Relaxed structures from a DFT study of the N vacancy at the threading mixed (a+c) dislocation in GaN (P63mc)

They can include metastable forms and reference structures, such as a clean host or a free molecule. Learned potentials proposed many of the starting structures, and made any amorphous part.

The defect in the dipole's cell (Ga336N335, charge +1), relaxed in r2SCAN:
671
Lattice="19.2073 -19.3712 2.4399 18.9034 19.3712 -3.2153 0 0 10.3674" pbc="T T T"
N 16.942 12.001 -1.872
N 21.703 9.214 -1.776
N 20.16 11.986 -1.756
N 23.33 11.993 -1.791
N 15.471 14.859 -1.816
Ga 13.666 10.16 -1.579
N 18.719 14.775 -1.649
N 21.917 14.761 -1.63
Ga 28.036 7.449 -1.501
Ga 26.444 10.161 -1.369
N 20.637 17.535 -1.411
N 17.463 17.584 -1.389
Ga 16.884 10.109 -1.282
Ga 15.312 12.924 -1.314
Ga 24.908 7.422 -1.197
Ga 23.294 10.155 -1.178
Ga 24.934 12.912 -1.183
Ga 26.617 4.714 -1.117
Ga 18.543 7.345 -1.146
Ga 21.753 7.384 -1.085
Ga 20.109 10.129 -1.149
Ga 18.568 12.896 -1.123
Ga 21.771 12.903 -1.085
Ga 17.172 15.715 -0.953
Ga 20.335 4.608 -0.914
Ga 23.51 4.642 -0.935
Ga 20.367 15.672 -0.921
Ga 28.592 2.09 -0.773
Ga 25.465 1.905 -0.687
Ga 19.111 18.461 -0.676
Ga 35.403 1.068 -0.558
Ga 32.166 1.336 -0.566
Ga 19.145 1.817 -0.626
Ga 22.306 1.859 -0.632
Ga 30.312 -0.51 -0.423
N 32.569 4.791 -0.356
Ga 24.224 -0.897 -0.327
Ga 27.363 -0.82 -0.334
N 7.08 4.637 -0.283
Ga 12.852 0.534 -0.129
Ga 34.171 3.809 -0.079
N 10.352 4.571 -0.12
N 8.858 7.389 -0.077
Ga 26.217 -3.64 0.005
Ga 9.886 0.837 0.03
Ga 6.739 0.91 0.043
Ga 3.582 0.921 0.065
N 10.516 10.195 0.066
Ga 29.522 -3.547 0.166
N 12.116 7.321 0.201
Ga 16.79 -3.802 0.315
Ga 5.449 3.695 0.267
Ga 8.656 3.661 0.328
N 29.545 4.806 0.28
N 13.711 4.407 0.389
Ga 7.209 6.465 0.447
N 27.972 7.472 0.439
N 13.714 10.181 0.394
Ga 11.927 3.571 0.55
Ga 31.28 -6.264 0.635
Ga 10.426 6.408 0.626
N 15.325 7.283 0.577
N 26.398 10.183 0.575
N 15.363 12.975 0.64
N 12.198 -4.774 0.724
Ga 31.184 4.121 0.735
N 24.887 7.416 0.749
N 16.909 10.125 0.682
Ga 15.393 -6.587 0.833
N 26.592 4.687 0.825
N 18.562 7.33 0.817
Ga 12.073 9.2 0.84
N 20.108 10.135 0.807
N 23.271 10.166 0.772
N 18.563 12.918 0.834
N 24.886 12.945 0.765
N 10.636 -7.438 0.885
N 17.13 4.501 0.922
Ga 29.597 6.615 0.895
N 21.756 7.373 0.869
N 21.741 12.927 0.868
N 20.364 4.578 1.046
N 23.525 4.618 1.016
Ga 13.669 6.283 1.002
Ga 13.67 12.056 1.033
N 17.113 15.726 0.996
N 20.313 15.703 1.034
Ga 13.839 -9.268 1.076
Ga 28.011 9.277 1.065
N 7.543 -7.39 1.236
Ga 13.841 -4.064 1.183
Ga 33.1 -3.51 1.206
N 33.526 -1.594 1.168
N 28.661 2.011 1.177
Ga 15.266 9.17 1.172
Ga 12.27 -6.585 1.334
N 9.22 -4.669 1.266
N 16.016 1.628 1.349
N 19.174 1.775 1.334
N 22.341 1.828 1.325
N 25.508 1.867 1.271
Ga 26.495 6.532 1.322
Ga 24.872 9.248 1.343
Ga 16.922 11.979 1.343
N 19.043 18.494 1.275
N 35.381 1.043 1.394
N 32.25 1.339 1.374
Ga 28.187 3.837 1.423
Ga 16.948 6.395 1.396
Ga 18.504 9.195 1.398
Ga 23.335 11.99 1.442
Ga 15.403 14.803 1.409
Ga 10.686 -9.239 1.503
N 6.155 -4.61 1.497
N 30.31 -0.528 1.49
Ga 20.187 6.446 1.546
Ga 23.367 6.475 1.521
Ga 21.711 9.222 1.454
Ga 20.151 11.973 1.47
N 11.201 -1.989 1.562
N 24.252 -0.931 1.628
N 27.389 -0.864 1.614
Ga 15.616 3.499 1.587
Ga 18.695 14.738 1.577
Ga 21.9 14.743 1.6
N 8.058 -1.853 1.684
N 14.765 -1.371 1.702
N 17.907 -1.064 1.72
N 21.087 -0.971 1.658
Ga 18.814 3.646 1.741
Ga 25.136 3.727 1.688
Ga 9.158 -6.506 1.78
Ga 10.827 -3.826 1.848
N 4.898 -1.835 1.766
N 12.835 0.564 1.801
Ga 21.998 3.692 1.769
Ga 17.445 17.533 1.836
Ga 20.61 17.511 1.816
N 23.035 -3.717 1.935
Ga 35.203 -0.821 1.875
N 34.144 3.872 1.852
N 19.874 -3.755 2.016
N 26.247 -3.679 1.965
Ga 32.1 -0.548 2.009
N 3.6 0.941 2.02
N 6.76 0.936 1.997
N 9.9 0.878 1.981
Ga 23.977 0.943 2.045
Ga 27.168 1.024 1.996
N 23.074 -14.725 2.13
Ga 7.764 -3.711 2.135
N 29.542 -3.585 2.13
Ga 17.675 0.823 2.101
Ga 20.812 0.904 2.075
Ga 30.375 1.538 2.079
N 19.912 -14.711 2.208
N 24.827 -11.972 2.247
N 21.62 -6.49 2.182
N 24.813 -6.464 2.154
Ga 14.656 0.571 2.247
Ga 33.858 2.027 2.178
N 5.47 3.717 2.225
N 21.632 -11.978 2.274
N 23.267 -9.227 2.254
N 26.482 -9.204 2.301
N 28.05 -6.409 2.287
N 16.769 -3.887 2.252
Ga 4.631 -3.694 2.26
N 8.686 3.695 2.29
N 16.787 -14.652 2.411
N 18.474 -11.966 2.443
N 20.09 -9.247 2.36
N 18.47 -6.541 2.371
Ga 19.559 -1.889 2.435
Ga 22.721 -1.845 2.377
Ga 25.886 -1.798 2.369
Ga 29.057 -1.687 2.355
Ga 12.881 -1.407 2.404
Ga 9.708 -1.007 2.385
N 7.228 6.481 2.406
Ga 16.394 -2.039 2.53
Ga 3.36 -0.923 2.504
Ga 6.527 -0.933 2.455
N 11.963 3.593 2.51
N 31.058 3.746 2.542
Ga 19.635 -18.439 2.558
N 16.933 -9.256 2.624
N 31.328 -6.298 2.617
N 10.462 6.425 2.593
Ga 21.486 -15.677 2.74
Ga 21.491 -4.626 2.682
Ga 24.668 -4.589 2.65
Ga 11.567 1.695 2.711
Ga 5.221 1.85 2.719
Ga 8.39 1.814 2.725
N 15.333 -11.933 2.765
Ga 23.234 -7.373 2.834
N 15.334 -6.561 2.772
Ga 27.927 -4.509 2.751
Ga 2.061 1.853 2.755
N 29.54 6.536 2.833
N 12.111 9.191 2.813
Ga 18.356 -15.645 2.869
Ga 23.225 -12.906 2.855
Ga 21.696 -10.15 2.938
Ga 24.871 -10.128 2.901
Ga 20.085 -7.41 2.948
Ga 26.435 -7.334 2.876
Ga 18.387 -4.685 2.855
Ga 7.102 4.61 2.94
Ga 32.666 4.683 2.898
Ga 20.067 -12.907 2.953
Ga 28.078 -10.121 3.014
N 13.781 -9.24 3.016
N 13.722 -3.781 3.001
N 13.732 6.293 2.98
N 27.963 9.241 3.006
N 13.703 12.063 3.009
Ga 18.55 -10.157 3.124
Ga 29.67 -7.283 3.082
Ga 10.36 4.527 3.093
Ga 8.845 7.37 3.14
N 15.299 9.169 3.144
Ga 16.94 -12.873 3.195
N 12.198 -11.893 3.212
Ga 16.964 -7.438 3.236
N 33.081 -3.545 3.17
N 12.207 -6.529 3.274
Ga 15.314 -4.721 3.327
Ga 31.291 -4.434 3.273
N 26.443 6.483 3.266
N 24.844 9.23 3.29
Ga 10.473 10.176 3.278
N 16.939 11.996 3.313
N 10.629 -9.207 3.444
N 28.097 3.735 3.363
N 16.975 6.376 3.362
Ga 12.076 7.292 3.411
N 18.517 9.194 3.36
N 21.703 9.213 3.408
N 20.158 11.986 3.429
N 23.329 11.994 3.393
N 15.417 14.854 3.395
Ga 15.41 -10.136 3.455
N 15.539 3.515 3.52
Ga 29.689 4.747 3.53
N 20.176 6.423 3.503
N 23.334 6.444 3.472
N 18.706 14.77 3.54
Ga 13.829 -12.787 3.612
N 25.071 3.673 3.635
Ga 13.751 4.411 3.627
Ga 13.665 10.159 3.603
N 21.912 14.761 3.554
Ga 13.835 -7.443 3.672
N 9.097 -6.465 3.723
N 18.768 3.616 3.699
N 21.948 3.65 3.723
Ga 28.034 7.449 3.684
N 10.73 -3.741 3.783
N 35.103 -0.822 3.801
Ga 15.289 7.283 3.787
Ga 26.444 10.161 3.815
Ga 15.316 12.949 3.83
N 20.629 17.534 3.772
N 17.455 17.566 3.792
Ga 12.26 -10.102 3.876
N 32.101 -0.585 3.926
Ga 16.882 10.11 3.892
Ga 12.346 -4.728 3.97
N 20.757 0.855 4.029
N 23.913 0.89 4.001
N 27.099 0.965 3.957
N 30.309 1.354 4.013
Ga 18.542 7.345 4.036
Ga 24.907 7.422 3.987
Ga 20.108 10.129 4.032
Ga 23.294 10.156 4.005
Ga 24.933 12.913 4
Ga 10.702 -7.415 4.129
N 7.694 -3.662 4.081
N 17.625 0.783 4.05
N 33.844 2.09 4.125
Ga 17.082 4.55 4.135
Ga 26.615 4.712 4.068
Ga 21.753 7.384 4.098
Ga 18.562 12.894 4.054
Ga 21.769 12.903 4.097
N 4.572 -3.655 4.211
N 14.618 0.544 4.18
Ga 23.509 4.642 4.249
Ga 17.117 15.692 4.171
N 22.667 -1.896 4.331
N 25.833 -1.855 4.324
N 28.981 -1.773 4.309
Ga 33.459 -1.784 4.314
N 12.824 -1.33 4.34
N 9.645 -0.955 4.344
Ga 20.335 4.608 4.269
Ga 20.354 15.67 4.252
N 19.506 -1.943 4.39
N 6.462 -0.887 4.41
Ga 28.594 2.082 4.415
N 19.64 -18.415 4.512
Ga 7.57 -7.387 4.477
Ga 9.25 -4.693 4.51
N 16.39 -2.118 4.481
N 3.296 -0.884 4.456
Ga 25.464 1.905 4.495
Ga 19.095 18.451 4.502
N 21.437 -4.667 4.634
N 24.628 -4.626 4.609
Ga 35.344 0.985 4.615
Ga 32.215 1.255 4.642
Ga 15.99 1.705 4.572
Ga 19.144 1.817 4.558
Ga 22.305 1.859 4.551
N 21.496 -15.659 4.693
Ga 6.149 -4.625 4.733
N 27.886 -4.559 4.721
Ga 30.307 -0.522 4.737
N 11.501 1.779 4.669
N 2 1.888 4.707
N 5.17 1.888 4.673
N 8.346 1.862 4.681
N 18.348 -15.632 4.817
N 23.229 -12.893 4.809
N 23.21 -7.392 4.788
N 26.432 -7.354 4.839
N 18.308 -4.744 4.8
Ga 11.149 -2.075 4.795
Ga 27.358 -0.823 4.847
N 32.566 4.78 4.831
N 20.054 -12.898 4.902
N 21.677 -10.152 4.888
N 24.872 -10.129 4.859
N 20.038 -7.432 4.895
Ga 8.027 -1.886 4.911
Ga 14.735 -1.289 4.939
Ga 17.885 -1.002 4.942
Ga 21.059 -0.932 4.885
Ga 24.219 -0.896 4.857
N 7.078 4.635 4.901
N 28.097 -10.127 4.979
Ga 4.87 -1.857 4.995
N 16.906 -12.858 5.136
N 18.512 -10.161 5.068
N 29.689 -7.319 5.056
Ga 12.852 0.534 5.055
Ga 34.171 3.792 5.101
N 10.352 4.57 5.064
N 8.855 7.384 5.107
N 16.894 -7.472 5.179
N 31.2 -4.446 5.19
Ga 19.857 -3.715 5.249
Ga 23.003 -3.684 5.162
Ga 26.197 -3.645 5.184
Ga 9.884 0.837 5.213
Ga 3.575 0.919 5.249
Ga 6.736 0.909 5.227
Ga 18.121 -17.485 5.292
N 15.196 -4.813 5.265
N 10.506 10.184 5.251
Ga 23.111 -14.75 5.361
Ga 19.963 -14.746 5.447
N 15.351 -10.162 5.396
Ga 21.617 -6.464 5.415
Ga 24.791 -6.438 5.381
Ga 29.444 -3.572 5.377
N 12.116 7.32 5.385
Ga 21.662 -11.988 5.508
Ga 24.837 -11.981 5.473
Ga 23.271 -9.218 5.484
Ga 26.466 -9.201 5.523
Ga 28.006 -6.392 5.5
Ga 16.789 -3.803 5.499
Ga 5.446 3.693 5.451
Ga 8.655 3.66 5.512
N 29.549 4.798 5.468
N 13.755 -12.85 5.551
Ga 20.116 -9.238 5.597
N 13.759 -7.48 5.612
Ga 18.49 -6.511 5.612
N 13.711 4.406 5.572
Ga 7.206 6.462 5.631
N 27.974 7.469 5.624
N 13.717 10.181 5.577
Ga 16.861 -14.696 5.655
Ga 18.525 -11.981 5.683
Ga 11.926 3.57 5.734
N 12.197 -10.138 5.815
Ga 31.227 -6.325 5.842
Ga 10.425 6.407 5.81
N 15.325 7.281 5.761
N 26.399 10.182 5.759
N 15.368 12.97 5.818
Ga 16.979 -9.266 5.866
N 12.197 -4.774 5.908
Ga 31.183 4.09 5.92
N 24.888 7.415 5.932
N 16.911 10.115 5.861
N 24.887 12.944 5.949
Ga 15.395 -11.97 6.008
Ga 15.392 -6.587 6.017
N 26.595 4.683 6.01
N 18.562 7.327 6
Ga 12.071 9.198 6.022
N 20.108 10.135 5.991
N 23.272 10.165 5.956
N 18.562 12.921 6.021
N 10.636 -7.438 6.069
N 17.13 4.501 6.106
Ga 29.599 6.609 6.078
N 21.756 7.372 6.052
N 21.742 12.928 6.051
N 20.364 4.577 6.229
N 23.525 4.617 6.2
Ga 13.668 6.282 6.186
Ga 28.012 9.274 6.248
Ga 13.651 12.053 6.215
N 20.328 15.709 6.212
N 17.143 15.751 6.152
Ga 13.838 -9.268 6.261
N 33.478 -1.772 6.314
N 7.543 -7.389 6.42
N 9.219 -4.668 6.45
Ga 13.841 -4.064 6.367
N 28.657 1.999 6.365
Ga 15.263 9.166 6.357
Ga 12.265 -11.93 6.455
Ga 12.27 -6.584 6.518
Ga 32.945 -3.669 6.532
N 16.016 1.628 6.533
N 19.173 1.774 6.517
N 22.339 1.827 6.509
N 25.504 1.867 6.454
Ga 26.497 6.529 6.505
Ga 24.873 9.247 6.527
Ga 16.945 11.941 6.533
N 19.062 18.499 6.458
N 35.36 1.015 6.568
N 32.259 1.293 6.577
Ga 28.191 3.829 6.607
Ga 16.948 6.394 6.58
Ga 18.508 9.188 6.583
Ga 21.712 9.221 6.638
Ga 23.336 11.989 6.626
Ga 10.685 -9.239 6.687
N 6.153 -4.61 6.681
N 11.2 -1.989 6.746
N 30.305 -0.548 6.662
Ga 20.188 6.444 6.73
Ga 23.368 6.475 6.705
Ga 20.156 11.971 6.654
Ga 15.683 14.655 6.668
N 21.085 -0.971 6.842
N 24.248 -0.932 6.812
N 27.38 -0.864 6.798
Ga 15.615 3.499 6.771
Ga 18.741 14.74 6.759
Ga 21.91 14.742 6.783
N 8.057 -1.853 6.868
N 4.895 -1.835 6.95
N 14.764 -1.371 6.885
N 17.906 -1.064 6.903
Ga 18.813 3.646 6.925
Ga 25.136 3.726 6.872
Ga 9.158 -6.506 6.964
Ga 10.826 -3.825 7.031
Ga 35.135 -0.874 6.961
N 12.835 0.564 6.984
Ga 21.998 3.692 6.953
N 34.145 3.858 7.034
Ga 20.624 17.516 7.001
Ga 17.476 17.555 7.027
N 23.028 -3.717 7.119
N 26.23 -3.682 7.148
Ga 32.121 -0.632 7.114
N 18.051 -17.455 7.24
N 19.871 -3.755 7.2
N 3.597 0.941 7.203
N 6.759 0.936 7.181
N 9.899 0.879 7.165
Ga 23.974 0.943 7.229
Ga 27.159 1.022 7.18
Ga 30.367 1.456 7.233
N 23.07 -14.727 7.314
N 24.807 -6.465 7.338
Ga 7.763 -3.711 7.318
N 29.469 -3.577 7.33
Ga 17.675 0.822 7.285
Ga 20.811 0.904 7.259
N 19.903 -14.719 7.394
N 24.824 -11.975 7.431
N 23.264 -9.229 7.438
N 21.617 -6.491 7.366
N 16.767 -3.887 7.436
Ga 4.628 -3.694 7.441
Ga 14.656 0.571 7.43
Ga 33.858 2.009 7.359
N 5.47 3.717 7.409
N 21.628 -11.981 7.458
N 20.089 -9.249 7.544
N 26.479 -9.208 7.485
N 28.04 -6.414 7.467
Ga 29.043 -1.682 7.545
N 8.686 3.696 7.474
N 16.783 -14.655 7.596
N 18.472 -11.968 7.627
N 18.469 -6.541 7.555
Ga 19.557 -1.889 7.619
Ga 22.718 -1.846 7.561
Ga 25.88 -1.801 7.552
Ga 12.88 -1.406 7.588
Ga 9.707 -1.006 7.568
Ga 6.525 -0.933 7.638
N 7.23 6.485 7.591
Ga 19.619 -18.448 7.742
Ga 16.393 -2.04 7.714
Ga 3.355 -0.924 7.684
N 11.962 3.594 7.693
N 31.072 3.747 7.733
N 16.932 -9.258 7.808
N 31.289 -6.351 7.823
Ga 24.659 -4.591 7.836
N 10.462 6.427 7.776
Ga 21.481 -15.681 7.924
N 15.331 -11.937 7.949
Ga 21.488 -4.627 7.866
Ga 27.898 -4.519 7.949
Ga 11.567 1.696 7.895
Ga 2.057 1.85 7.936
Ga 5.22 1.85 7.902
Ga 8.389 1.815 7.908
Ga 23.222 -12.908 8.039
Ga 23.23 -7.375 8.018
N 15.334 -6.562 7.956
Ga 18.385 -4.686 8.039
N 29.542 6.537 8.016
N 12.114 9.196 7.994
Ga 18.343 -15.666 8.05
Ga 20.063 -12.913 8.137
Ga 21.693 -10.153 8.122
Ga 24.868 -10.131 8.085
Ga 20.084 -7.411 8.132
Ga 26.429 -7.338 8.059
Ga 7.102 4.612 8.124
Ga 32.673 4.688 8.074
Ga 28.073 -10.128 8.2
N 13.781 -9.241 8.2
N 13.722 -3.782 8.185
N 13.732 6.295 8.164
N 27.964 9.241 8.189
N 13.717 12.068 8.187
Ga 18.549 -10.159 8.308
Ga 29.648 -7.301 8.283
Ga 31.297 -4.407 8.261
Ga 10.36 4.529 8.277
Ga 8.849 7.376 8.325
N 15.301 9.171 8.329
Ga 16.938 -12.878 8.379
N 12.198 -11.896 8.395
Ga 16.963 -7.439 8.42
N 26.444 6.483 8.449
N 12.207 -6.53 8.458
Ga 15.313 -4.722 8.511
N 28.1 3.737 8.546
N 16.975 6.377 8.546
N 18.517 9.195 8.544
N 24.845 9.23 8.474
Ga 10.485 10.193 8.466
Ga 15.409 -10.14 8.639
N 10.629 -9.209 8.628
Ga 12.076 7.295 8.595
N 15.539 3.516 8.704
Ga 29.697 4.746 8.707
N 20.176 6.424 8.687
N 23.334 6.444 8.656
Ga 13.827 -12.796 8.794
N 25.073 3.673 8.819
Ga 13.752 4.412 8.811
Ga 13.834 -7.444 8.856
N 9.097 -6.466 8.907
N 35.196 -0.741 8.93
N 18.768 3.617 8.883
N 21.948 3.65 8.907
N 10.73 -3.742 8.967
Ga 15.289 7.284 8.972
Ga 12.26 -10.105 9.06
N 32.081 -0.592 9.052
N 27.101 0.966 9.142
Ga 12.346 -4.729 9.153
N 17.625 0.783 9.234
N 20.758 0.855 9.213
N 23.915 0.89 9.185
N 30.3 1.344 9.179
Ga 10.702 -7.417 9.313
N 7.696 -3.662 9.264
N 33.846 2.092 9.314
Ga 17.082 4.55 9.319
N 4.576 -3.654 9.393
N 14.619 0.544 9.363
N 22.671 -1.896 9.515
N 25.842 -1.854 9.508
N 28.998 -1.757 9.5
N 12.825 -1.33 9.524
N 9.647 -0.955 9.528
N 19.508 -1.943 9.574
N 3.305 -0.882 9.639
N 6.465 -0.886 9.594
N 19.636 -18.424 9.696
Ga 7.571 -7.388 9.661
Ga 9.251 -4.693 9.694
N 16.391 -2.118 9.664
Ga 33.606 -1.256 9.722
N 21.442 -4.667 9.818
N 24.644 -4.623 9.796
Ga 15.99 1.705 9.755
N 21.495 -15.661 9.877
Ga 6.152 -4.626 9.916
N 27.93 -4.548 9.919
N 11.502 1.78 9.853
N 2.01 1.891 9.889
N 5.174 1.889 9.856
N 8.348 1.863 9.864
N 18.344 -15.643 9.997
N 23.23 -12.893 9.993
N 24.876 -10.126 10.043
N 23.214 -7.39 9.972
N 26.443 -7.346 10.023
N 18.311 -4.743 9.984
Ga 11.15 -2.075 9.979
N 20.053 -12.901 10.086
N 21.678 -10.152 10.072
N 20.04 -7.431 10.079
Ga 8.029 -1.886 10.095
Ga 14.736 -1.288 10.123
Ga 17.886 -1.002 10.125
Ga 21.062 -0.933 10.069
N 28.105 -10.116 10.166
Ga 4.876 -1.856 10.178
N 16.907 -12.863 10.32
N 18.513 -10.162 10.252
N 29.713 -7.285 10.257
N 31.387 -4.336 10.301
Ga 23.01 -3.683 10.346
N 16.896 -7.471 10.362
N 15.197 -4.813 10.448
Ga 19.861 -3.715 10.432
Ga 18.106 -17.502 10.455
Ga 23.11 -14.751 10.544
Ga 19.959 -14.751 10.627
N 15.353 -10.16 10.58
Ga 21.62 -6.464 10.598
Ga 24.797 -6.436 10.565
N 13.76 -12.845 10.733
Ga 21.661 -11.989 10.691
Ga 24.838 -11.979 10.657
Ga 23.273 -9.217 10.668
Ga 26.47 -9.195 10.708
Ga 28.019 -6.381 10.691
Ga 16.861 -14.703 10.834
Ga 20.117 -9.238 10.781
N 13.76 -7.48 10.796
Ga 18.492 -6.511 10.796
Ga 18.526 -11.983 10.866
N 12.198 -10.138 10.999
Ga 16.981 -9.265 11.049
Ga 15.398 -11.969 11.19
Ga 12.267 -11.93 11.638
N 18.084 -17.425 12.411
